Relaxed surfaces of TiNb3Sn2C2 (P3m1)

Miller indices refer to the conventional cell with roughly a = 3.2 Å, c = 13.9 Å. A slab's termination, or an adsorbate's site, needn't be the most stable one. Unless it was free, the lattice is the bulk crystal's, which may come from another functional.

A (0001) slab (2 C, 3 Nb, 2 Sn and 1 Ti atoms), relaxed in r2SCAN with the first 3 atoms held:
8
Lattice="3.2445 0 0 -1.6223 2.8098 0 0 0 26.2403" pbc="T T F"
C 1.622 0.937 10.86
Nb 0 1.873 12.011
Sn 0 0 14.324
Sn 0 1.873 7.208
Nb 0 0 9.705
Nb 0 1.873 16.645
C 1.622 0.937 17.856
Ti 0 0 18.819

A (10-10) slab (8 C, 12 Nb, 8 Sn and 4 Ti atoms), relaxed in r2SCAN with the first 16 atoms held:
32
Lattice="3.2445 0 0 0 13.753 0 0 0 26.9559" pbc="T T F"
Sn 0 2.278 11.136
Nb 0 6.899 11.136
Nb 0 11.531 11.136
C 1.622 5.748 12.073
C 1.622 12.692 12.073
Nb 0 4.6 13.01
Sn 0 9.211 13.01
Ti 0 13.738 13.01
Sn 1.622 2.278 13.946
Nb 1.622 6.899 13.946
Nb 1.622 11.531 13.946
C 0 5.748 14.883
C 0 12.692 14.883
Nb 1.622 4.6 15.819
Sn 1.622 9.211 15.819
Ti 1.622 13.738 15.819
Sn 0 9.223 7.361
Nb 1.622 6.942 8.547
Nb 1.622 11.506 8.55
C 0 5.675 9.2
C 0 12.753 9.237
Nb 1.622 4.623 10.237
Sn 1.622 9.219 10.189
Ti 1.622 13.751 10.237
Nb 0 6.861 16.726
Nb 0 11.525 16.699
Sn 0 2.259 16.758
C 1.622 12.597 17.705
C 1.622 5.816 17.77
Ti 0 0.009 18.398
Nb 0 4.546 18.404
Sn 1.622 2.277 19.576

A (10-11) slab (8 C, 12 Nb, 8 Sn and 4 Ti atoms), relaxed in r2SCAN with the first 13 atoms held:
32
Lattice="3.2445 0 0 1.6223 14.0371 0 0 0 26.6925" pbc="T T F"
C 1.622 11.497 11.293
Sn 3.245 7.9 11.514
Nb 1.622 5.447 11.969
Ti 3.245 12.335 12.42
C 3.245 4.132 12.656
Nb 1.622 9.986 12.896
Nb 1.622 2.819 13.344
Sn 3.245 0.357 13.797
C 3.245 10.935 14.046
Sn 1.622 7.338 14.267
Nb 3.245 4.884 14.722
Ti 1.622 11.773 15.173
C 1.622 3.569 15.409
Nb 1.622 10.97 7.783
Sn 1.622 8.235 8.26
C 3.245 12.063 8.589
Nb 3.245 6.023 9.441
C 1.622 4.671 9.811
Ti 1.622 12.871 9.759
Nb 3.245 10.423 10.181
Nb 3.245 3.432 10.611
Sn 1.622 0.995 10.809
Nb 3.245 9.392 15.682
Nb 3.245 2.223 16.045
Sn 3.245 13.798 16.54
C 1.622 10.317 16.812
Sn 3.245 6.806 17.249
Nb 1.622 4.306 17.421
Ti 3.245 11.29 17.736
C 3.245 3.046 18.199
Nb 1.622 1.677 18.584
Sn 1.622 13.283 19.326

A (01-11) slab (8 C, 12 Nb, 8 Sn and 4 Ti atoms), relaxed in r2SCAN with the first 13 atoms held:
32
Lattice="3.2445 0 0 -1.6223 14.0371 0 0 0 26.7168" pbc="T T F"
C 1.622 6.569 11.291
Sn 0 10.15 11.515
Nb 1.622 12.61 11.969
Nb 0 5.632 12.438
C 0 13.935 12.654
Nb 1.622 8.071 12.896
Ti 0 1.11 13.362
Sn 1.622 3.544 13.821
C 0 7.131 14.044
Sn 1.622 10.712 14.268
Nb 0 13.173 14.722
Nb 1.622 6.194 15.191
C 0 0.46 15.407
Nb 1.622 7.135 7.709
Sn 1.622 9.854 8.253
C 0 6.032 8.511
Nb 0 12.065 9.462
Nb 1.622 5.155 9.716
C 1.622 13.411 9.861
Nb 0 7.619 10.168
Ti 1.622 0.552 10.632
Sn 0 2.959 10.814
Nb 0 8.632 15.709
Ti 1.622 1.691 16.042
Sn 0 4.096 16.569
C 1.622 7.736 16.875
Sn 0 11.223 17.227
Nb 1.622 13.713 17.405
Nb 0 6.641 17.755
C 1.622 0.952 18.138
Ti 0 2.219 18.608
Sn 1.622 4.652 19.352
